Relaxed surfaces of InAl2P3 (Cc)

Miller indices refer to the conventional cell with roughly a = 6.9 Å, b = 11.9 Å, c = 6.9 Å, beta = 109.3°. A slab's termination, or an adsorbate's site, needn't be the most stable one. Unless it was free, the lattice is the bulk crystal's, which may come from another functional.

A (010) slab (8 Al, 4 In and 12 P atoms), relaxed in r2SCAN:
24
Lattice="6.8651 0 0 2.2751 6.4828 0 0 0 24.3002" pbc="T T F"
P 4.549 0.664 7.019
P 2.118 4.084 7.074
In 4.328 3.071 7.642
Al 8.87 6.308 7.668
Al 3.504 0.049 9.047
P 1.269 0.909 9.047
Al 1.204 3.31 9.107
P 5.845 4.164 9.336
P 4.547 0.935 11.01
P 2.344 3.974 11.122
In 0.063 0.052 11.16
Al 4.634 3.294 11.212
In 3.496 0.052 13.14
Al 1.202 3.294 13.088
P 5.776 3.974 13.178
P 1.115 0.935 13.29
P 2.413 4.164 14.965
Al 4.636 3.31 15.193
Al 0.072 0.049 15.253
P 4.701 0.909 15.253
Al 5.437 6.308 16.632
In 7.761 3.071 16.658
P 5.551 4.084 17.226
P 1.116 0.664 17.281

A (101) slab (24 Al, 12 In and 36 P atoms), relaxed in r2SCAN with the first 24 atoms held:
72
Lattice="11.2058 0 0 0 11.9174 0 0 0 24.4823" pbc="T T F"
P 9.774 7.067 11.142
P 4.171 10.809 11.142
P 9.873 2.85 11.243
P 4.27 3.109 11.243
Al 2.791 8.896 11.247
Al 8.394 8.98 11.247
In 2.791 1.029 11.251
Al 8.395 0.987 11.251
In 8.394 4.93 11.251
Al 2.792 4.971 11.251
P 4.132 6.937 11.355
P 9.735 10.939 11.355
P 6.971 1.109 13.127
P 1.368 4.85 13.127
Al 11.194 2.937 13.232
Al 5.591 3.021 13.232
Al 5.592 6.946 13.237
In 11.193 6.987 13.237
P 7.07 8.808 13.229
P 1.467 9.068 13.229
In 5.59 10.889 13.237
Al 11.194 10.93 13.237
P 1.329 0.979 13.341
P 6.932 4.98 13.341
P 4.27 7.089 6.937
P 9.873 10.787 6.937
P 4.4 2.852 7.152
P 10.003 3.107 7.152
P 9.887 6.955 7.213
P 4.284 10.921 7.213
In 8.727 0.995 7.624
In 3.124 4.964 7.624
Al 8.77 8.922 7.733
Al 3.167 8.954 7.733
Al 3.2 0.976 7.751
Al 8.803 4.983 7.751
P 1.341 1.091 9.136
P 6.944 4.867 9.136
Al 5.564 2.937 9.21
Al 11.166 3.022 9.21
Al 11.165 6.939 9.201
In 5.544 6.995 9.172
Al 5.562 10.937 9.201
In 11.147 10.881 9.172
P 1.434 8.811 9.292
P 7.037 9.065 9.292
P 6.907 0.98 9.377
P 1.304 4.978 9.377
P 4.154 7.055 15.115
P 9.756 10.821 15.115
P 4.23 2.866 15.18
P 9.833 3.092 15.18
Al 2.746 1.003 15.307
In 8.356 1.012 15.292
In 2.753 4.946 15.292
Al 8.349 4.955 15.307
P 9.686 6.94 15.336
Al 8.356 8.921 15.268
Al 2.753 8.955 15.268
P 4.083 10.936 15.336
Al 5.96 2.907 16.747
Al 0.357 3.052 16.747
Al 0.326 6.91 16.767
In 5.994 6.964 16.824
In 0.391 10.912 16.824
Al 5.929 10.966 16.767
P 1.55 1.154 17.348
P 7.153 4.805 17.348
P 1.587 8.776 17.32
P 7.19 9.1 17.32
P 6.999 0.977 17.464
P 1.396 4.981 17.464

A (33-1) slab (24 Al, 12 In and 36 P atoms), relaxed in r2SCAN with the first 24 atoms held:
72
Lattice="6.878 0 0 0.0252 19.4335 0 0 0 24.4859" pbc="T T F"
P 5.522 0.846 11.138
Al 5.482 3.233 11.239
P 3.232 3.945 11.165
In 3.189 6.476 11.245
Al 0.862 -0.002 11.259
P 0.743 7.184 11.28
In 0.839 9.715 11.281
P 5.309 10.563 11.268
Al 5.421 12.95 11.281
Al 3.165 16.193 11.265
P 0.946 17.053 11.349
P 3.209 13.814 11.364
P 6.682 13.806 13.122
P 4.392 16.905 13.149
In 4.325 0.002 13.229
Al 4.301 9.719 13.249
Al 2.023 12.958 13.243
Al 6.642 16.193 13.223
P 1.879 0.711 13.264
In 1.975 3.241 13.265
P 6.445 4.09 13.252
Al 6.557 6.477 13.265
P 4.345 7.34 13.348
P 2.081 10.579 13.333
P 3.221 13.761 7.028
P 0.891 16.782 6.977
P 5.194 0.613 7.094
P 2.893 4.077 7.174
P 0.768 7.229 7.237
P 5.409 10.462 7.205
In 5.1 3.034 7.701
Al 5.163 12.709 7.724
Al 2.934 15.964 7.697
In 0.626 19.174 7.653
Al 2.811 6.306 7.791
Al 0.548 9.468 7.768
Al 4.292 0.033 9.214
Al 2.015 3.269 9.221
Al 6.62 6.476 9.223
P 4.398 7.34 9.159
Al 4.373 9.722 9.196
P 2.115 10.43 9.173
In 2.095 12.962 9.19
In 6.632 16.202 9.211
P 6.536 13.671 9.316
P 4.222 17.071 9.306
P 2.065 0.877 9.376
P 6.668 4.1 9.371
P 0.963 7.344 15.106
P 5.532 10.464 15.132
P 0.76 17.067 15.207
Al 0.855 0.009 15.3
P 5.52 0.882 15.312
Al 5.489 3.257 15.307
P 3.252 4.109 15.328
Al 3.189 6.503 15.313
Al 0.903 9.742 15.264
In 5.497 12.999 15.277
P 3.051 13.7 15.25
In 3.165 16.233 15.321
Al 1.76 2.966 16.705
In 6.336 6.247 16.814
In 3.937 9.52 16.843
Al 1.589 12.763 16.795
Al 6.288 16.047 16.808
Al 4.07 19.236 16.75
P 1.982 0.725 17.245
P 6.583 3.818 17.327
P 4.068 7.105 17.439
P 1.699 10.516 17.362
P 6.53 13.834 17.473
P 4.303 17.045 17.467

A (021) slab (12 Al, 6 In and 18 P atoms), relaxed in r2SCAN with the first 14 atoms held:
36
Lattice="6.8704 0 0 1.1619 8.8016 0 0 0 27.2184" pbc="T T F"
P 2.227 6.756 11.277
In 4.576 0.947 11.555
P 6.976 1.613 12.101
In 3.439 4.723 12.234
P 5.84 5.322 12.853
Al 2.299 8.454 12.958
P 3.364 0.163 13.661
Al 6.873 3.359 13.718
P 2.249 3.798 14.287
Al 5.737 7.079 14.457
P 1.113 7.683 14.848
Al 3.436 1.979 15.212
P 5.662 2.722 15.663
In 2.303 5.714 15.941
P 3.693 5.746 7.51
In 1.202 5.556 7.578
In 7.3 8.183 8.069
P 1.373 0.661 8.266
Al 4.505 4.171 8.932
Al 3.409 7.438 9.235
P 6.815 4.147 9.287
P 5.634 7.829 9.925
Al 1.094 2.191 10.023
P 3.344 2.882 10.436
Al 6.872 6.005 10.872
P 4.692 6.434 16.384
In 6.858 0.676 16.755
P 2.504 1.208 17.317
Al 5.523 4.464 17.319
P 0.9 4.823 17.953
Al 4.825 7.967 18.194
Al 2.596 3.309 18.371
P 6.967 8.675 18.925
Al 1.465 6.819 19.003
P 4.313 4.45 19.391
P 3.641 6.57 19.774
